Relaxed crystal structures

Ge2TeSe (P21/m), relaxed in optB86b-vdW:
{"group": "P2_1/m", "cell": {"a": 4.194, "b": 4.095, "c": 11.678, "beta": 90.9}, "sites": [["Ge", "2e", 0.1952, 0.25, 0.3731], ["Ge", "2e", 0.2544, 0.25, 0.8594], ["Se", "2e", 0.2253, 0.25, 0.6276], ["Te", "2e", 0.256, 0.25, 0.126]]}

GeTe (Fm-3m), relaxed in optB86b-vdW:
{"group": "Fm-3m", "cell": {"a": 5.971}, "sites": [["Ge", "4a", 0, 0, 0], ["Te", "4b", 0.5, 0.5, 0.5]]}

GeSe (Cc), relaxed in optB86b-vdW:
{"group": "Cc", "cell": {"a": 8.868, "b": 15.226, "c": 11.342, "beta": 87.83}, "sites": [["Se", "4a", 0.987, 0.0059, 0.148], ["Se", "4a", 0.364, 0.1341, 0.1731], ["Se", "4a", 0.7315, 0.2578, 0.1793], ["Se", "4a", 0.1073, 0.3785, 0.1774], ["Ge", "4a", -0.002, 0.9879, 0.3889], ["Ge", "4a", 0.3797, 0.1074, 0.3957], ["Ge", "4a", 0.753, 0.2265, 0.401], ["Ge", "4a", 0.121, 0.3548, 0.4031], ["Se", "4a", 0.284, 0.9476, 0.388], ["Se", "4a", 0.6682, 0.0646, 0.3794], ["Se", "4a", 0.0397, 0.1883, 0.3855], ["Se", "4a", 0.4088, 0.3229, 0.3962], ["Ge", "4a", 0.3207, 0.9192, 0.1646], ["Ge", "4a", 0.6972, 0.0402, 0.1535], ["Ge", "4a", 0.0781, 0.1708, 0.1574], ["Ge", "4a", 0.4463, 0.2999, 0.1717]]}

Ge8Se7S (Cc), relaxed in optB86b-vdW:
{"group": "Cc", "cell": {"a": 8.837, "b": 15.179, "c": 11.381, "beta": 85.06}, "sites": [["S", "4a", 0.987, 0.0116, 0.165], ["Se", "4a", 0.3639, 0.1382, 0.1628], ["Se", "4a", 0.7349, 0.2611, 0.1726], ["Se", "4a", 0.1145, 0.3813, 0.1703], ["Ge", "4a", 0.9858, 0.9927, 0.3806], ["Ge", "4a", 0.366, 0.1121, 0.3855], ["Ge", "4a", 0.7385, 0.2325, 0.3941], ["Ge", "4a", 0.1109, 0.3607, 0.3962], ["Se", "4a", 0.273, 0.9513, 0.3788], ["Se", "4a", 0.6545, 0.0699, 0.3718], ["Se", "4a", 0.028, 0.1946, 0.3826], ["Se", "4a", 0.3995, 0.3265, 0.3915], ["Ge", "4a", 0.3287, 0.9224, 0.1567], ["Ge", "4a", 0.7133, 0.0433, 0.1492], ["Ge", "4a", 0.0741, 0.1696, 0.1546], ["Ge", "4a", 0.4481, 0.3041, 0.1664]]}

SnGeTeSe (Pmc21), relaxed in optB86b-vdW:
{"group": "Pmc2_1", "cell": {"a": 4.202, "b": 4.431, "c": 11.782}, "sites": [["Sn", "2a", 0, 0.8557, 0.372], ["Te", "2a", 0, 0.742, 0.1172], ["Se", "2b", 0.5, 0.2745, 0.3354], ["Ge", "2b", 0.5, 0.3132, 0.1211]]}

Sn2Ge2Te2SeS (Pmc21), relaxed in optB86b-vdW:
{"group": "Pmc2_1", "cell": {"a": 4.158, "b": 8.812, "c": 11.737}, "sites": [["Sn", "2a", 0, 0.4266, 0.372], ["Sn", "2a", 0, 0.9397, 0.3706], ["Te", "2a", 0, 0.3673, 0.118], ["Te", "2a", 0, 0.87, 0.1136], ["S", "2b", 0.5, 0.1324, 0.3301], ["Se", "2b", 0.5, 0.6385, 0.3357], ["Ge", "2b", 0.5, 0.1498, 0.127], ["Ge", "2b", 0.5, 0.6526, 0.12]]}

Ge2TeSe (Pmc21), relaxed in optB86b-vdW:
{"group": "Pmc2_1", "cell": {"a": 4.048, "b": 4.463, "c": 11.364}, "sites": [["Ge", "2a", 0, 0.8856, 0.368], ["Te", "2a", 0, 0.7516, 0.1255], ["Se", "2b", 0.5, 0.2612, 0.3424], ["Ge", "2b", 0.5, 0.3227, 0.119]]}

GeAs2Se (Pmc21), relaxed in optB86b-vdW:
{"group": "Pmc2_1", "cell": {"a": 3.734, "b": 4.55, "c": 10.995}, "sites": [["Ge", "2a", 0, 0.8348, 0.368], ["As", "2a", 0, 0.7426, 0.1364], ["Se", "2b", 0.5, 0.2225, 0.3474], ["As", "2b", 0.5, 0.3769, 0.127]]}
